Relaxed point defects in MgCd7Te8 (F-43m)

Each is one defect in a periodic cell, named by the atoms that it adds and removes. Nearby atoms may have rearranged, and its site needn't be the most stable one. Unless it was free, the lattice is the bulk crystal's, which may come from another functional.

Cd in place of one Te atom (Cd29Mg4Te31, charge -2), relaxed in r2SCAN+rVV10:
64
Lattice="0 13.0135 0 -13.0135 0 0 0 0 13.0135" pbc="T T T"
Cd -9.75 3.267 0.024
Mg -0.017 12.996 0.036
Cd -0.006 6.515 0.062
Cd -6.503 13.011 0.071
Te -8.039 4.975 1.498
Te -11.404 1.611 1.615
Te -4.909 8.106 1.622
Te -1.634 11.374 1.621
Te -4.842 1.637 1.653
Te -1.683 4.914 1.668
Te -11.378 8.167 1.652
Te -8.102 11.331 1.674
Cd -0.063 3.227 3.246
Cd -6.517 3.299 3.2
Cd -9.713 6.499 3.202
Cd -0.162 9.629 3.334
Cd -3.382 12.845 3.332
Cd -9.79 12.953 3.251
Cd -3.212 6.614 3.366
Cd -6.401 9.802 3.368
Te -8.137 1.635 4.81
Te -1.675 1.558 4.843
Te -11.382 4.879 4.808
Te -11.445 11.33 4.848
Te -4.9 4.883 4.9
Te -8.117 8.103 4.904
Te -1.784 8.235 5.144
Te -4.78 11.23 5.145
Mg -6.481 0.021 6.386
Mg -12.994 6.534 6.386
Cd -9.939 3.079 6.458
Cd -3.278 3.2 6.516
Cd -9.797 9.726 6.52
Cd -0.093 12.911 6.498
Cd -6.731 6.262 6.561
Cd -3.668 9.344 7.701
Te -1.408 4.742 7.968
Te -8.269 11.607 7.972
Te -4.91 1.577 8.145
Te -11.436 8.105 8.145
Te -11.498 1.515 8.165
Te -8.376 4.64 8.167
Te -1.646 11.37 8.226
Cd -5.621 7.416 8.744
Cd -2.885 6.912 9.003
Cd -6.092 10.148 9.021
Cd -9.777 0.035 9.847
Cd -12.977 3.238 9.843
Cd -6.434 3.331 9.795
Cd -9.681 6.585 9.794
Cd -3.214 0.025 9.866
Cd -12.993 9.797 9.864
Te -4.724 5.107 11.16
Te -7.906 8.293 11.164
Te -8.081 1.658 11.42
Te -11.356 4.934 11.416
Te -1.617 8.084 11.396
Te -4.924 11.406 11.408
Te -1.615 1.679 11.509
Te -11.338 11.394 11.508
Mg -6.439 6.573 12.824
Cd -3.387 3.394 12.969
Cd -9.62 9.627 12.972
Cd -3.271 9.738 12.993

Cd in place of one Te atom (Cd29Mg4Te31, charge -4), relaxed in r2SCAN+rVV10:
64
Lattice="0 13.0135 0 -13.0135 0 0 0 0 13.0135" pbc="T T T"
Cd -6.528 0.044 0.02
Cd -12.968 6.486 0.021
Cd -3.248 9.767 0.01
Mg -0.015 13 0.023
Te -8.054 4.959 1.505
Te -11.386 1.626 1.597
Te -1.614 4.846 1.603
Te -4.9 8.114 1.627
Te -8.167 11.398 1.604
Te -4.844 1.574 1.673
Te -11.437 8.17 1.673
Te -1.61 11.405 1.66
Cd -6.537 3.241 3.186
Cd -9.771 6.477 3.187
Cd -0.024 3.227 3.288
Cd -3.169 6.523 3.293
Cd -6.492 9.843 3.296
Cd -9.784 12.99 3.289
Cd -0.162 9.624 3.384
Cd -3.392 12.849 3.386
Te -4.859 4.804 4.785
Te -8.21 8.153 4.787
Te -1.626 1.538 4.875
Te -8.148 1.648 4.874
Te -11.364 4.864 4.873
Te -11.473 11.388 4.875
Te -1.808 8.181 5.1
Te -4.831 11.202 5.102
Cd -5.939 7.073 6.278
Mg 0.001 6.533 6.41
Mg -6.478 13.012 6.41
Cd -3.235 3.234 6.483
Cd -9.78 9.778 6.484
Cd -9.727 3.286 6.643
Cd -0.135 12.877 6.656
Cd -4.071 8.936 7.344
Te -7.976 5.037 7.94
Te -1.473 4.813 8.038
Te -8.195 11.535 8.039
Te -11.426 1.581 8.106
Te -4.89 1.602 8.121
Te -11.413 8.125 8.121
Te -1.837 11.177 8.05
Cd -5.76 7.246 9.049
Cd -3.001 7.022 9.168
Cd -5.986 10.004 9.172
Cd -6.451 3.425 9.706
Cd -9.588 6.564 9.705
Cd -3.168 12.973 9.749
Cd -9.772 0.034 9.785
Cd -12.974 3.235 9.785
Cd -0.043 9.844 9.751
Te -8.076 1.705 11.331
Te -11.309 4.938 11.329
Te -4.712 5.033 11.265
Te -7.981 8.303 11.265
Te -1.594 1.628 11.436
Te -11.387 11.421 11.436
Te -4.866 11.47 11.449
Te -1.546 8.144 11.451
Mg -6.438 6.576 12.84
Cd -9.74 3.275 12.993
Cd -3.387 3.274 12.983
Cd -9.741 9.629 12.981

Cd in place of one Te atom (Cd29Mg4Te31, charge +1, atomic moments summing to 0.5 μB), relaxed in r2SCAN+rVV10:
64
Lattice="0 13.0135 0 -13.0135 0 0 0 0 13.0135" pbc="T T T"
Cd -3.256 3.249 0.042
Cd -0.047 6.497 0.002
Mg -0.017 13 0.034
Cd -9.752 3.261 0.09
Cd -9.774 9.764 0.053
Te -11.412 1.597 1.632
Te -4.912 1.61 1.629
Te -8.079 4.932 1.622
Te -11.406 8.104 1.637
Te -4.905 8.106 1.591
Te -1.651 11.368 1.59
Te -1.625 4.873 1.668
Te -8.134 11.389 1.668
Cd -3.298 6.509 3.23
Cd -6.499 9.716 3.232
Cd -0.038 9.732 3.224
Cd -3.287 12.982 3.223
Cd -9.772 0.011 3.29
Cd -12.998 3.234 3.288
Cd -6.516 3.255 3.26
Cd -9.752 6.501 3.263
Te -8.122 1.638 4.906
Te -1.641 1.577 4.861
Te -11.374 4.89 4.903
Te -4.839 4.86 4.92
Te -1.616 8.056 4.909
Te -8.142 8.171 4.924
Te -11.437 11.373 4.86
Te -4.954 11.399 4.911
Cd -2.923 10.088 6.234
Cd -6.722 6.28 6.365
Cd -13.007 0.008 6.521
Mg -6.521 0.049 6.525
Cd -9.769 3.243 6.538
Cd -3.218 3.183 6.543
Mg -12.96 6.494 6.521
Cd -9.828 9.794 6.538
Te -4.905 1.614 8.139
Te -1.485 4.786 8.064
Te -11.395 8.105 8.139
Te -8.226 11.522 8.068
Te -11.393 1.62 8.155
Te -8.152 4.861 8.246
Te -1.6 11.414 8.24
Cd -5.031 7.977 8.368
Cd -3.174 6.335 9.636
Cd -6.688 9.819 9.637
Cd -9.818 0.013 9.842
Cd -3.323 0.015 9.825
Cd -13.003 3.192 9.846
Cd -6.48 3.214 9.84
Cd -9.803 6.528 9.848
Cd -12.991 9.693 9.824
Te -1.69 8.071 11.345
Te -4.951 11.319 11.34
Te -8.156 1.627 11.437
Te -1.639 1.585 11.448
Te -11.395 4.857 11.444
Te -4.863 4.895 11.408
Te -8.131 8.149 11.419
Te -11.428 11.382 11.448
Mg -6.501 6.514 12.972
Cd -3.285 9.737 12.975
Cd -6.52 12.972 13.007

Cd in place of one Te atom (Cd29Mg4Te31, charge -1, atomic moments summing to 0.5 μB), relaxed in r2SCAN+rVV10:
64
Lattice="0 13.0135 0 -13.0135 0 0 0 0 13.0135" pbc="T T T"
Cd -9.754 3.259 0.012
Cd -0.018 6.507 0.024
Cd -3.251 9.759 0.013
Cd -6.504 12.994 0.025
Mg -0.004 13.008 0.016
Te -8.057 4.955 1.523
Te -11.4 1.614 1.61
Te -4.846 1.6 1.648
Te -4.899 8.114 1.617
Te -11.413 8.167 1.646
Te -1.614 11.4 1.637
Te -1.678 4.923 1.658
Te -8.089 11.334 1.659
Cd -0.051 3.236 3.236
Cd -6.514 3.268 3.197
Cd -9.744 6.498 3.197
Cd -9.777 12.963 3.235
Cd -3.209 6.62 3.35
Cd -0.152 9.666 3.364
Cd -6.392 9.804 3.35
Cd -3.345 12.863 3.366
Te -8.122 1.611 4.828
Te -11.402 4.892 4.828
Te -1.658 1.594 4.864
Te -4.885 4.886 4.882
Te -8.128 8.129 4.882
Te -11.419 11.355 4.862
Te -1.798 8.237 5.146
Te -4.777 11.216 5.146
Mg -6.458 0.01 6.407
Cd -9.915 3.099 6.431
Cd -6.758 6.256 6.445
Mg -13.003 6.556 6.406
Cd -3.265 3.228 6.525
Cd -9.786 9.75 6.525
Cd -0.068 12.944 6.51
Cd -3.71 9.306 7.518
Te -1.511 4.867 8.021
Te -8.147 11.503 8.021
Te -4.894 1.595 8.135
Te -11.418 8.119 8.135
Te -1.659 11.351 8.146
Te -11.464 1.549 8.161
Te -8.344 4.669 8.154
Cd -5.866 7.149 8.917
Cd -3.029 6.949 9.199
Cd -6.061 9.988 9.199
Cd -9.728 0.016 9.793
Cd -3.163 0.035 9.797
Cd -12.998 3.286 9.793
Cd -6.427 3.313 9.788
Cd -9.7 6.586 9.788
Cd -12.979 9.847 9.797
Te -4.737 5.085 11.212
Te -7.927 8.277 11.211
Te -8.081 1.658 11.4
Te -11.355 4.931 11.4
Te -1.601 8.153 11.376
Te -4.856 11.413 11.377
Te -1.593 1.684 11.466
Te -11.33 11.418 11.464
Mg -6.455 6.559 12.879
Cd -3.341 3.337 12.997
Cd -9.676 9.674 12.997

Cd in place of one Te atom (Cd29Mg4Te31, charge -3, atomic moments summing to 0.5 μB), relaxed in r2SCAN+rVV10:
64
Lattice="0 13.0135 0 -13.0135 0 0 0 0 13.0135" pbc="T T T"
Cd -9.75 3.263 0.013
Mg -0.018 12.995 0.04
Cd -6.515 0.016 0.081
Cd -12.999 6.5 0.081
Te -8.04 4.974 1.486
Te -11.4 1.612 1.621
Te -4.904 8.112 1.619
Te -1.632 11.38 1.639
Te -4.841 1.625 1.666
Te -1.678 4.885 1.652
Te -11.388 8.172 1.667
Te -8.128 11.335 1.652
Cd -6.525 3.288 3.193
Cd -9.724 6.49 3.193
Cd -0.062 3.226 3.265
Cd -3.209 6.584 3.348
Cd -0.177 9.606 3.347
Cd -3.407 12.836 3.346
Cd -9.787 12.949 3.264
Cd -6.432 9.805 3.351
Te -8.135 1.629 4.828
Te -11.384 4.879 4.828
Te -1.668 1.541 4.856
Te -4.903 4.87 4.865
Te -8.141 8.107 4.867
Te -11.47 11.342 4.856
Te -1.808 8.214 5.145
Te -4.799 11.206 5.146
Mg -6.486 0.005 6.409
Mg -13.009 6.527 6.408
Cd -9.906 3.106 6.493
Cd -3.283 3.208 6.494
Cd -9.803 9.727 6.496
Cd -6.524 6.482 6.593
Cd -0.113 12.897 6.554
Cd -3.782 9.231 7.508
Te -1.443 4.754 7.994
Te -8.259 11.57 7.994
Te -4.907 1.581 8.144
Te -8.292 4.72 8.085
Te -11.432 8.105 8.146
Te -11.489 1.524 8.168
Te -1.71 11.303 8.186
Cd -5.6 7.42 8.923
Cd -2.881 6.98 9.051
Cd -6.029 10.139 9.051
Cd -9.779 0.024 9.839
Cd -3.195 0.011 9.843
Cd -12.989 3.236 9.839
Cd -6.455 3.36 9.771
Cd -9.652 6.557 9.771
Cd -13.003 9.817 9.844
Te -4.724 5.107 11.158
Te -7.907 8.29 11.157
Te -8.082 1.663 11.4
Te -11.35 4.932 11.401
Te -1.574 8.099 11.433
Te -4.912 11.442 11.435
Te -1.613 1.665 11.506
Te -11.349 11.399 11.506
Mg -6.432 6.583 12.81
Cd -3.428 3.376 12.954
Cd -9.638 9.585 12.955
Cd -3.262 9.75 12.993

One interstitial Mg atom (Cd56Mg9Te64, charge +2), relaxed in r2SCAN+rVV10:
129
Lattice="-13.0135 0 13.0135 0 13.0135 13.0135 -13.0135 13.0135 0" pbc="T T T"
Cd -3.253 3.251 0.007
Mg -13.01 13.007 0.002
Cd -3.253 0.005 3.254
Cd -6.505 3.252 3.256
Cd -0.006 3.252 3.255
Cd -9.726 6.496 3.255
Cd -3.253 6.504 3.256
Cd -6.499 9.724 3.253
Cd -13.024 9.796 3.254
Cd -9.794 13.025 3.254
Te -4.878 4.875 4.88
Te -8.134 8.132 4.893
Te -11.384 11.384 4.891
Te -14.643 14.638 4.882
Cd -9.725 3.248 6.499
Cd -3.255 3.253 6.506
Mg -12.995 6.52 6.523
Cd -6.5 6.5 6.501
Cd -3.248 9.725 6.499
Cd -16.269 9.795 6.5
Cd -9.76 9.763 6.521
Cd -13.02 13.02 6.502
Mg -6.52 12.995 6.522
Cd -9.795 16.267 6.5
Mg -13.01 19.512 6.508
Te -8.138 4.889 8.136
Te -11.402 8.123 8.12
Te -4.892 8.135 8.135
Te -14.632 11.385 8.138
Te -8.123 11.402 8.121
Te -17.913 14.619 8.104
Te -11.388 14.629 8.137
Te -14.625 17.907 8.106
Cd -6.502 3.249 9.723
Cd -3.25 6.502 9.724
Cd -16.271 13.024 9.729
Cd -13.027 16.268 9.729
Cd -13.024 3.249 9.8
Cd -16.269 6.499 9.799
Cd -9.763 6.524 9.76
Cd -13.004 9.762 9.76
Cd -6.523 9.764 9.759
Cd -9.761 13.006 9.761
Cd -3.25 13.025 9.796
Cd -6.499 16.267 9.797
Te -11.385 4.89 11.386
Te -14.629 8.133 11.389
Te -8.123 8.123 11.401
Te -17.866 11.374 11.38
Te -11.399 11.398 11.396
Te -4.89 11.384 11.384
Te -14.6 14.594 11.386
Te -8.135 14.627 11.389
Te -21.154 14.665 11.383
Te -17.941 17.937 11.373
Te -11.379 17.856 11.381
Te -14.669 21.147 11.386
Cd -16.274 16.272 12.845
Cd -19.63 12.9 12.907
Cd -12.902 19.622 12.909
Cd -9.798 3.251 13.024
Cd -13.021 6.5 13.022
Mg -6.525 6.523 12.994
Cd -16.271 9.725 13.026
Cd -9.763 9.764 13.003
Cd -3.251 9.798 13.022
Mg -12.997 12.994 12.997
Cd -6.501 13.019 13.021
Cd -9.728 16.266 13.028
Mg -6.504 19.51 13.016
Te -14.642 4.876 14.644
Te -17.912 8.098 14.625
Te -11.388 8.135 14.631
Te -14.596 11.375 14.598
Te -8.138 11.385 14.632
Te -24.431 14.62 14.624
Te -17.894 14.644 14.646
Te -11.384 14.593 14.6
Te -4.88 14.637 14.644
Te -21.16 17.94 14.594
Te -14.648 17.885 14.649
Te -8.106 17.906 14.627
Te -17.942 21.157 14.593
Te -14.624 24.427 14.626
Te -21.156 11.375 14.673
Te -11.38 21.149 14.675
Cd -9.797 6.502 16.271
Cd -13.025 9.725 16.274
Cd -6.502 9.796 16.27
Cd -16.269 12.844 16.264
Cd -9.729 13.025 16.273
Cd -19.695 16.275 16.269
Mg -16.262 16.254 16.272
Cd -12.851 16.263 16.273
Cd -16.27 19.696 16.265
Te -14.619 8.097 17.917
Te -17.935 11.374 17.937
Te -11.376 11.372 17.869
Te -21.151 14.594 17.94
Te -14.644 14.634 17.898
Te -8.101 14.617 17.916
Te -24.427 17.905 17.909
Te -17.886 17.886 17.888
Te -11.378 17.931 17.939
Te -21.151 21.148 17.868
Te -14.595 21.151 17.941
Te -17.908 24.424 17.908
Cd -22.77 22.767 19.543
Mg -19.516 26.02 19.52
Cd -12.898 12.896 19.638
Cd -19.628 19.625 19.634
Cd -16.267 16.273 19.694
Te -24.419 21.119 21.13
Te -21.125 24.413 21.131
Te -14.667 11.372 21.161
Te -17.936 14.594 21.154
Te -11.377 14.664 21.16
Te -21.155 17.858 21.158
Te -14.592 17.937 21.161
Te -17.863 21.15 21.157
Cd -22.773 19.533 22.778
Cd -26.009 22.766 22.779
Cd -19.539 22.768 22.777
Cd -22.771 26.005 22.778
Te -14.619 14.617 24.436
Te -17.907 17.903 24.43
Te -21.126 21.118 24.426
Te -24.415 24.41 24.422
Cd -22.773 22.768 26.015

One interstitial Cd atom (Cd57Mg8Te64, charge +2), relaxed in r2SCAN+rVV10:
129
Lattice="-13.0135 0 13.0135 0 13.0135 13.0135 -13.0135 13.0135 0" pbc="T T T"
Mg -6.511 6.499 0.015
Cd -3.264 0.027 3.258
Cd -6.526 3.266 3.259
Cd -0.035 3.258 3.258
Cd -9.753 6.497 3.257
Cd -3.275 6.516 3.258
Cd -6.504 9.742 3.255
Cd -12.995 9.754 3.257
Cd -9.757 12.987 3.258
Te -4.885 4.874 4.883
Te -8.14 8.129 4.884
Te -11.39 11.382 4.89
Te -14.646 14.638 4.895
Mg -6.512 0.022 6.509
Cd -3.269 3.257 6.517
Mg -12.988 6.498 6.506
Cd -6.512 6.505 6.497
Mg -0.031 6.498 6.503
Cd -16.249 9.779 6.521
Cd -9.762 9.751 6.515
Cd -3.263 9.755 6.498
Cd -13.016 13.014 6.509
Mg -6.51 12.978 6.5
Cd -9.777 16.247 6.515
Te -8.141 4.878 8.127
Te -11.415 8.116 8.117
Te -4.887 8.129 8.126
Te -14.635 11.393 8.147
Te -8.13 11.405 8.112
Te -17.914 14.615 8.118
Te -11.396 14.632 8.141
Te -14.625 17.9 8.114
Cd -6.503 3.26 9.73
Cd -9.756 6.522 9.731
Cd -3.266 6.492 9.725
Cd -6.532 9.751 9.724
Cd -16.276 6.497 9.802
Cd -19.538 9.753 9.802
Cd -13.009 9.76 9.762
Cd -0.013 9.766 9.775
Cd -16.27 13.026 9.762
Cd -9.765 13.005 9.759
Cd -3.254 13.015 9.771
Cd -13.028 16.266 9.759
Cd -6.507 16.271 9.799
Cd -9.76 19.529 9.798
Te -11.404 4.911 11.375
Te -14.644 8.141 11.39
Te -8.134 8.128 11.391
Te -17.886 11.382 11.386
Te -11.415 11.41 11.395
Te -4.93 11.39 11.378
Te -21.12 14.625 11.38
Te -14.611 14.607 11.4
Te -8.151 14.639 11.39
Te -17.896 17.888 11.384
Te -11.391 17.88 11.386
Te -14.646 21.104 11.385
Cd -9.922 3.1 12.879
Mg -6.502 6.505 12.891
Cd -3.133 9.896 12.887
Cd -13.055 6.505 13.022
Cd -16.28 9.752 13.032
Cd -9.779 9.775 12.979
Cd -19.526 12.974 13.018
Mg -13.015 13.006 13.013
Cd -6.517 13.048 13.023
Mg -0.012 13 13.013
Cd -16.251 16.251 12.976
Cd -9.762 16.274 13.034
Cd -3.262 16.266 13.012
Cd -12.984 19.518 13.019
Cd -9.765 22.769 13.01
Te -14.659 4.877 14.647
Te -17.92 8.108 14.622
Te -11.416 8.16 14.614
Te -21.151 11.369 14.645
Te -14.626 11.401 14.614
Te -8.172 11.407 14.621
Te -17.864 14.609 14.609
Te -11.415 14.618 14.614
Te -4.89 14.648 14.647
Te -21.157 17.885 14.585
Te -14.621 17.86 14.618
Te -8.122 17.91 14.626
Te -17.9 21.146 14.608
Te -11.382 21.141 14.646
Te -24.445 14.597 14.661
Te -14.622 24.421 14.662
Cd -9.912 6.507 16.264
Cd -13.068 9.752 16.271
Cd -6.52 9.911 16.279
Cd -16.275 12.965 16.269
Cd -9.764 13.063 16.274
Cd -19.522 16.117 16.254
Cd -12.976 16.269 16.273
Cd -19.544 19.515 16.312
Cd -16.12 19.519 16.271
Te -14.636 8.105 17.918
Te -17.918 11.387 17.91
Te -11.409 11.397 17.862
Te -21.147 14.6 17.933
Te -14.636 14.623 17.866
Te -8.117 14.627 17.921
Te -24.438 17.883 17.933
Te -17.862 17.853 17.929
Te -11.398 17.908 17.913
Te -14.602 21.147 17.943
Te -21.192 21.181 17.939
Te -17.89 24.435 17.941
Cd -13.024 13.012 19.537
Cd -9.765 16.267 19.515
Cd -9.936 9.917 19.7
Cd -16.133 16.116 19.684
Cd -19.52 19.523 19.676
Te -17.954 14.601 21.15
Te -14.619 17.938 21.149
Te -14.652 11.379 21.153
Te -11.394 14.638 21.152
Te -21.176 17.866 21.173
Te -24.448 21.09 21.155
Te -17.868 21.172 21.178
Te -21.106 24.426 21.153
Cd -9.78 13.007 22.783
Cd -13.032 16.253 22.782
Te -14.63 14.614 24.428
Te -17.918 17.907 24.434
Te -21.13 21.12 24.438
Te -24.426 24.41 24.424

One Mg vacancy (Cd56Mg7Te64, charge -2), relaxed in r2SCAN+rVV10:
127
Lattice="-13.0135 0 13.0135 0 13.0135 13.0135 -13.0135 13.0135 0" pbc="T T T"
Te -11.39 11.389 4.835
Te -14.64 14.636 4.84
Te -4.882 4.877 4.879
Te -8.137 8.132 4.88
Cd -6.511 6.507 6.509
Cd -9.787 9.785 6.488
Cd -13.014 13.014 6.456
Cd -16.249 16.245 6.489
Te -8.139 4.875 8.138
Te -11.402 8.111 8.111
Te -4.882 8.132 8.136
Te -14.639 11.388 8.124
Te -8.116 11.396 8.113
Te -17.918 14.625 8.113
Te -11.392 14.635 8.124
Te -14.631 17.91 8.113
Cd -9.788 6.489 9.784
Cd -13.015 9.753 9.752
Cd -6.494 9.783 9.783
Cd -16.276 13.018 9.754
Cd -9.755 13.013 9.752
Cd -19.544 16.244 9.784
Cd -13.019 16.273 9.754
Cd -16.247 19.539 9.781
Te -11.392 4.834 11.388
Te -14.638 8.121 11.392
Te -8.114 8.108 11.401
Te -17.904 11.387 11.39
Te -11.403 11.398 11.401
Te -4.84 11.386 11.389
Te -21.19 14.637 11.393
Te -14.624 14.619 11.407
Te -8.125 14.634 11.391
Te -17.913 17.909 11.397
Te -11.39 17.899 11.389
Te -14.638 21.184 11.388
Cd -13.016 6.454 13.014
Cd -16.277 9.753 13.017
Cd -9.755 9.752 13.012
Cd -19.573 13.012 13.016
Mg -13.012 13.008 13.013
Cd -6.459 13.013 13.013
Cd -16.276 16.274 13.013
Cd -9.756 16.273 13.017
Mg -19.519 19.517 13.02
Mg -6.506 19.515 13.006
Cd -13.014 19.568 13.013
Cd -22.873 16.176 13.133
Cd -16.173 22.867 13.126
Te -24.598 14.455 14.448
Te -14.46 24.585 14.454
Te -14.644 4.836 14.641
Te -17.919 8.111 14.628
Te -11.394 8.122 14.638
Te -21.196 11.388 14.64
Te -14.627 11.401 14.623
Te -8.126 11.387 14.638
Te -17.905 14.634 14.639
Te -11.407 14.62 14.625
Te -4.843 14.637 14.639
Te -21.142 17.899 14.606
Te -14.639 17.901 14.639
Te -8.116 17.912 14.63
Te -17.901 21.138 14.603
Te -11.392 21.185 14.639
Cd -16.248 6.491 16.246
Cd -19.545 9.785 16.244
Cd -22.874 13.139 16.17
Cd -25.916 16.175 16.173
Cd -6.493 16.245 16.246
Cd -9.785 19.539 16.246
Cd -13.131 22.871 16.172
Cd -16.174 25.915 16.17
Cd -13.02 9.755 16.274
Cd -16.275 13.013 16.275
Cd -9.755 13.017 16.275
Cd -19.549 16.27 16.27
Cd -13.015 16.273 16.275
Cd -22.774 19.497 16.268
Cd -16.27 19.55 16.27
Cd -19.496 22.771 16.267
Te -14.629 8.11 17.917
Te -17.914 11.394 17.912
Te -11.391 11.387 17.904
Te -21.141 14.601 17.902
Te -14.638 14.633 17.906
Te -8.113 14.624 17.919
Te -24.434 17.896 17.898
Te -17.89 17.889 17.89
Te -11.398 17.908 17.914
Te -21.149 21.147 17.89
Te -14.602 21.138 17.902
Te -17.897 24.43 17.896
Cd -16.247 9.783 19.541
Mg -19.52 13.017 19.519
Cd -9.787 16.242 19.544
Cd -22.772 16.269 19.495
Cd -16.272 16.269 19.548
Mg -26.02 19.515 19.519
Cd -19.521 19.52 19.52
Mg -13.021 19.516 19.519
Cd -22.773 22.772 19.545
Cd -16.268 22.771 19.494
Mg -19.516 26.015 19.516
Cd -13.015 13.013 19.574
Te -17.902 14.601 21.141
Te -14.607 17.898 21.142
Te -24.435 21.135 21.137
Te -17.892 21.148 21.15
Te -21.138 24.431 21.138
Te -14.642 11.386 21.194
Te -11.391 14.635 21.194
Te -21.151 17.888 21.15
Cd -19.497 16.268 22.771
Cd -22.772 19.548 22.772
Cd -16.271 19.497 22.771
Cd -19.549 22.771 22.773
Cd -16.174 13.133 22.874
Cd -13.139 16.171 22.871
Cd -25.914 22.864 22.864
Cd -22.861 25.912 22.865
Te -17.899 17.895 24.434
Te -21.138 21.135 24.438
Te -14.449 14.447 24.599
Te -24.577 24.577 24.575
Cd -16.175 16.171 25.912
Cd -22.868 22.863 25.914

One Cd vacancy (Cd55Mg8Te64, charge -2), relaxed in r2SCAN+rVV10:
127
Lattice="-13.0135 0 13.0135 0 13.0135 13.0135 -13.0135 13.0135 0" pbc="T T T"
Te -4.879 4.871 4.88
Te -8.14 8.133 4.88
Te -11.392 11.384 4.872
Te -14.643 14.63 4.874
Cd -6.509 6.506 6.508
Cd -9.773 9.768 6.522
Cd -13.014 13.013 6.521
Cd -16.262 16.256 6.522
Te -8.139 4.873 8.139
Te -11.42 8.107 8.113
Te -4.88 8.132 8.141
Te -14.662 11.365 8.117
Te -8.115 11.409 8.116
Te -17.919 14.605 8.114
Te -11.369 14.654 8.117
Te -14.617 17.91 8.116
Cd -9.773 6.518 9.771
Cd -13.03 9.761 9.763
Cd -6.524 9.766 9.774
Cd -16.264 13.004 9.766
Cd -9.762 13.026 9.763
Cd -19.513 16.255 9.769
Cd -13.004 16.264 9.762
Cd -16.261 19.508 9.771
Te -11.39 4.865 11.392
Te -14.66 8.11 11.371
Te -8.115 8.105 11.421
Te -17.909 11.365 11.373
Te -11.403 11.399 11.4
Te -4.873 11.385 11.392
Te -21.159 14.635 11.393
Te -14.62 14.62 11.407
Te -8.114 14.657 11.366
Te -17.916 17.907 11.415
Te -11.367 17.907 11.366
Te -14.642 21.152 11.395
Cd -13.015 6.517 13.017
Cd -16.263 9.762 13.007
Cd -9.768 9.761 13.027
Cd -19.511 13.012 13.015
Mg -13.011 13.008 13.013
Cd -6.523 13.014 13.013
Cd -16.266 16.261 13.026
Cd -9.761 16.265 13
Cd -13.012 19.506 13.01
Mg -13.016 26.017 13.018
Cd -22.756 16.288 13.058
Mg -19.526 19.509 13.057
Cd -16.298 22.748 13.058
Te -14.639 4.865 14.642
Te -17.915 8.106 14.614
Te -21.159 11.386 14.642
Te -14.621 11.4 14.627
Te -24.425 14.615 14.624
Te -11.405 14.623 14.619
Te -4.875 14.632 14.641
Te -8.114 17.91 14.615
Te -11.394 21.152 14.641
Te -14.629 24.412 14.626
Te -11.368 8.109 14.665
Te -8.121 11.366 14.659
Te -17.911 14.652 14.66
Te -21.129 17.912 14.67
Te -14.657 17.906 14.655
Te -17.93 21.119 14.66
Cd -16.26 6.516 16.262
Cd -19.511 9.765 16.259
Cd -13.004 9.76 16.269
Cd -16.264 13.023 16.266
Cd -9.768 13.005 16.265
Cd -22.755 13.052 16.294
Cd -25.995 16.285 16.294
Cd -13.027 16.263 16.263
Cd -6.523 16.256 16.262
Cd -9.771 19.508 16.259
Cd -13.059 22.749 16.293
Cd -16.297 25.984 16.294
Cd -19.426 16.364 16.373
Cd -16.372 19.425 16.363
Cd -22.671 19.62 16.382
Cd -19.637 22.665 16.375
Te -14.612 8.105 17.92
Te -17.912 11.405 17.914
Te -11.367 11.363 17.914
Te -8.113 14.604 17.92
Te -21.121 14.651 17.926
Te -14.655 14.652 17.912
Te -24.381 17.909 17.92
Te -11.413 17.907 17.914
Te -14.661 21.116 17.922
Te -17.923 24.371 17.917
Te -18.076 18.078 18.076
Te -20.95 20.946 18.106
Cd -16.367 16.368 19.423
Cd -22.671 22.67 19.429
Cd -16.259 9.765 19.513
Mg -19.517 13.044 19.522
Cd -13.013 13.011 19.512
Cd -9.77 16.255 19.511
Mg -25.986 19.512 19.522
Mg -13.055 19.512 19.52
Mg -19.522 25.976 19.523
Cd -22.668 16.371 19.624
Cd -16.375 22.667 19.622
Te -20.96 18.088 20.959
Te -18.097 20.952 20.951
Te -17.918 14.655 21.121
Te -14.661 17.913 21.127
Te -24.388 21.12 21.125
Te -21.125 24.376 21.132
Te -14.64 11.386 21.161
Te -11.391 14.634 21.161
Cd -19.617 16.373 22.666
Cd -22.671 19.43 22.671
Cd -16.375 19.621 22.668
Cd -19.421 22.669 22.677
Cd -16.292 13.052 22.756
Cd -13.056 16.286 22.757
Cd -25.995 22.749 22.756
Cd -22.753 25.988 22.755
Te -14.621 14.613 24.427
Te -17.913 17.911 24.381
Te -21.12 21.119 24.39
Te -24.42 24.412 24.422
Cd -16.291 16.285 25.995
Mg -19.517 19.512 25.988
Cd -22.754 22.749 25.994
